Relaxed structures: Fm-3m Ag(111) on Fddd Ag2SO4(001)

4 cells of Ag(111) on 1 of Ag2SO4(001), with [1-10] along [100]; the film is strained by +1.6% and +0.0% in the plane and −0.4% along its normal. The learned potential PET-MAD placed the film on the substrate, for up to three pairs of terminations. DFT then relaxed up to 6 Å on each side of the interface, with the rest of the substrate held and the rest of the film rigid, and the same atoms of each slab alone.

The interface (32 Ag, 24 O and 6 S atoms), relaxed in r2SCAN+rVV10:
62
Lattice="5.7743 0 0 -2.8872 5.0776 0 0 0 43.2" pbc="T T F"
O 2.289 1.649 7.137
O 0.593 3.422 7.139
S 1.444 2.54 7.968
Ag 4.267 0.809 8.067
Ag -1.372 4.308 8.061
O 0.576 1.674 8.842
O 2.321 3.407 8.83
O 3.74 0.867 10.429
O -0.854 4.212 10.429
Ag 0.043 1.814 11.213
Ag 2.838 3.274 11.206
S 2.887 0 11.282
O 2.043 0.868 12.142
O 0.844 4.21 12.142
O -0.6 1.671 13.58
O 3.487 3.407 13.58
Ag 1.444 0.698 14.438
S -1.444 2.539 14.438
Ag 1.444 4.38 14.438
O 3.487 1.671 15.297
O -0.6 3.407 15.297
O 0.844 0.868 16.734
O 2.043 4.21 16.734
S 0 0 17.593
Ag 2.887 1.841 17.593
Ag 0 3.237 17.593
O 4.93 0.868 18.451
O -2.043 4.21 18.451
O 2.312 1.691 20.007
O 0.572 3.363 20.012
Ag 4.437 0.667 20.698
Ag -1.563 4.375 20.701
S 1.44 2.522 20.89
O 0.625 1.627 21.757
O 2.254 3.41 21.767
O 3.603 0.977 22.859
O -0.728 4.048 22.858
S -0.01 5.053 23.664
Ag -0.203 1.815 24.237
Ag 3.05 3.216 24.224
O 1.899 0.69 24.547
O 0.96 4.343 24.56
Ag 2.831 5.044 26.618
Ag 1.388 2.504 26.669
Ag 4.276 2.502 26.669
Ag -0.06 5.04 26.788
Ag -0.059 1.629 28.992
Ag 2.817 1.645 29.029
Ag -1.521 4.181 29.021
Ag 1.387 4.175 29.021
Ag 1.353 0.787 31.344
Ag 4.24 0.787 31.344
Ag -0.091 3.326 31.344
Ag 2.796 3.326 31.344
Ag 1.354 2.47 33.681
Ag 4.241 2.47 33.681
Ag -0.09 5.009 33.681
Ag 2.797 5.009 33.681
Ag -0.09 1.621 36.026
Ag 2.798 1.621 36.026
Ag -1.533 4.16 36.026
Ag 1.354 4.16 36.026

The slab of Fddd Ag2SO4(001) alone (12 Ag, 24 O and 6 S atoms), relaxed in r2SCAN+rVV10:
42
Lattice="5.7743 0 0 -2.8872 5.0776 0 0 0 32" pbc="T T F"
O 2.289 1.649 7.12
O 0.593 3.422 7.122
Ag 4.267 0.809 8.05
S 1.444 2.54 7.95
Ag -1.372 4.308 8.044
O 0.576 1.674 8.825
O 2.321 3.407 8.812
O 3.74 0.867 10.412
O -0.854 4.212 10.411
Ag 0.043 1.814 11.195
Ag 2.838 3.274 11.188
S 2.887 0 11.265
O 2.043 0.868 12.125
O 0.844 4.21 12.125
O -0.6 1.671 13.563
O 3.487 3.407 13.563
Ag 1.444 0.698 14.421
S -1.444 2.539 14.421
Ag 1.444 4.38 14.421
O 3.487 1.671 15.279
O -0.6 3.407 15.279
O 0.844 0.868 16.717
O 2.043 4.21 16.717
S 0 0 17.575
Ag 2.887 1.841 17.575
Ag 0 3.237 17.575
O 4.93 0.868 18.433
O -2.043 4.21 18.433
O 2.257 1.634 19.873
O 0.631 3.443 19.873
S 1.445 2.539 20.73
Ag 4.305 0.703 20.771
Ag -1.414 4.375 20.771
O 0.56 1.708 21.589
O 2.33 3.371 21.588
O 3.797 0.824 23.131
O -0.923 4.265 23.137
Ag 0.055 1.781 23.937
Ag 2.81 3.332 23.941
S 2.88 0.011 24
O 2.08 0.947 24.827
O 0.79 4.162 24.838

The strained slab of Fm-3m Ag(111) alone (20 Ag atoms), relaxed in r2SCAN+rVV10:
20
Lattice="5.7743 0 0 -2.8872 5.0776 0 0 0 22.4" pbc="T T F"
Ag 1.364 2.5 6.522
Ag 4.25 2.498 6.521
Ag -0.079 5.038 6.521
Ag 2.807 5.038 6.524
Ag -0.074 1.637 8.867
Ag 2.814 1.638 8.867
Ag -1.515 4.175 8.867
Ag 1.369 4.176 8.869
Ag 1.37 0.769 11.198
Ag 4.257 0.769 11.198
Ag -0.074 3.308 11.198
Ag 2.813 3.308 11.198
Ag 1.371 2.452 13.535
Ag 4.258 2.452 13.535
Ag -0.073 4.991 13.535
Ag 2.814 4.991 13.535
Ag -0.073 1.603 15.879
Ag 2.815 1.603 15.879
Ag -1.516 4.142 15.879
Ag 1.371 4.142 15.879
